Relaxed structures: In0.5Al0.5As/AlAs on In0.0625Ga0.9375As(001)

Each layer is strained to the substrate's lattice, and an alloy is one quasirandom cell.

Bulk In0.5Al0.5As, strained in its (001) plane (In0.5Al0.5As), relaxed in r2SCAN+rVV10:
{"group": "C2", "cell": {"a": 11.356, "b": 11.356, "c": 12.125, "beta": 90.0}, "sites": [["Al", "4c", 0.1209, 0.625, 0.8707], ["Al", "4c", 0.1212, 0.625, 0.3792], ["Al", "4c", 0.125, 0.3792, 0.6205], ["Al", "4c", 0.125, 0.8709, 0.6209], ["As", "2a", 0, 0.2496, 0], ["As", "2a", 0, 0.736, 0], ["As", "2b", 0, 0.2633, 0.5], ["As", "2b", 0, 0.7497, 0.5], ["As", "4c", 0.0067, 0.9935, 0.7402], ["As", "4c", 0.0069, 0.5071, 0.7405], ["As", "4c", 0.2363, 0.7505, 0.7498], ["As", "4c", 0.243, 0.4929, 0.4908], ["As", "4c", 0.2434, 0.5064, 0.9903], ["As", "4c", 0.25, 0.7503, 0.2691], ["In", "4c", 0.1249, 0.8705, 0.1293], ["In", "4c", 0.125, 0.3795, 0.1296], ["In", "4c", 0.1296, 0.1251, 0.3794], ["In", "4c", 0.1299, 0.1249, 0.8705]]}

A superlattice of the two layers (36 Al, 48 As and 12 In atoms), relaxed in r2SCAN:
96
Lattice="8.0299 0 0 0 8.0299 0 0 0 35.1461" pbc="T T T"
Al 4.031 4.029 0.713
Al 8.01 4.03 0.717
Al 4.034 8.016 0.722
In 8.005 8.016 0.766
As 2.008 4.017 2.073
As 2.127 0.003 2.203
As 6.018 4.106 2.156
As 5.895 7.94 2.288
Al 5.987 5.983 3.732
In 5.985 2.047 3.766
In 2.052 2.052 3.772
In 2.048 5.983 3.773
As 7.914 6.017 5.202
As 0.002 2.004 5.335
As 4.14 5.904 5.324
As 4.02 2.114 5.458
Al 4.05 4.05 6.901
In 7.989 4.052 6.903
In 4.051 7.987 6.896
In 7.986 7.984 6.9
As 2.114 4.132 8.362
As 5.906 4.018 8.48
As 2.006 7.922 8.482
As 6.017 0.001 8.598
In 2.047 2.048 9.932
Al 5.986 2.043 9.935
Al 2.044 5.988 9.93
Al 5.989 5.991 9.932
As 0 5.899 11.274
As 7.922 2.124 11.39
As 4.019 6.018 11.401
As 4.13 2.01 11.516
In 7.991 7.991 12.826
Al 4.048 4.048 12.875
Al 7.993 4.051 12.861
Al 4.052 7.995 12.868
As 2.001 4.021 14.204
As 2.096 -0.001 14.286
As 6.025 4.138 14.333
As 5.93 7.913 14.415
In 2.021 2.033 15.874
In 6.01 2.03 15.873
In 2.021 6.002 15.885
Al 6.009 6.005 15.917
As 4.105 6.005 17.449
As 7.94 6.019 17.418
As 0 2.01 17.499
As 4.016 2.022 17.528
Al 4.028 4.032 18.893
Al 8.015 4.032 18.861
Al 4.029 8.012 18.862
Al 8.016 8.012 18.854
As 1.999 4.034 20.273
As 6.03 4.018 20.304
As 2.005 8.01 20.259
As 6.025 8.026 20.291
Al 2.005 2.005 21.668
Al 6.026 2.004 21.701
Al 2.005 6.025 21.701
Al 6.026 6.025 21.709
As 0.009 2.006 23.103
As 4.007 2.006 23.099
As 0.002 6.024 23.117
As 4.013 6.023 23.113
Al 0.003 0.003 24.521
Al 4.013 0.003 24.52
Al 0.003 4.012 24.521
Al 4.013 4.012 24.52
As 2.006 0.001 25.933
As 6.024 0.002 25.93
As 2.008 4.014 25.937
As 6.023 4.013 25.934
Al 2.006 2.005 27.346
Al 6.025 2.005 27.347
Al 2.006 6.025 27.346
Al 6.025 6.025 27.346
As 0.002 2.006 28.764
As 4.014 1.999 28.751
As 0.002 6.024 28.767
As 4.014 6.031 28.755
Al 4.012 4.012 30.147
Al 0.004 0.003 30.184
Al 4.012 0.003 30.18
Al 0.004 4.013 30.178
As 2.01 0.009 31.607
As 6.021 0.003 31.592
As 2.026 4.007 31.577
As 6.005 4.013 31.562
Al 2.025 2.021 33.026
Al 6.008 2.021 32.991
Al 2.024 6.011 32.993
Al 6.007 6.01 32.983
As 8.013 2.094 34.382
As 8.026 5.935 34.351
As 4.02 6.025 34.426
As 4.036 2.005 34.457
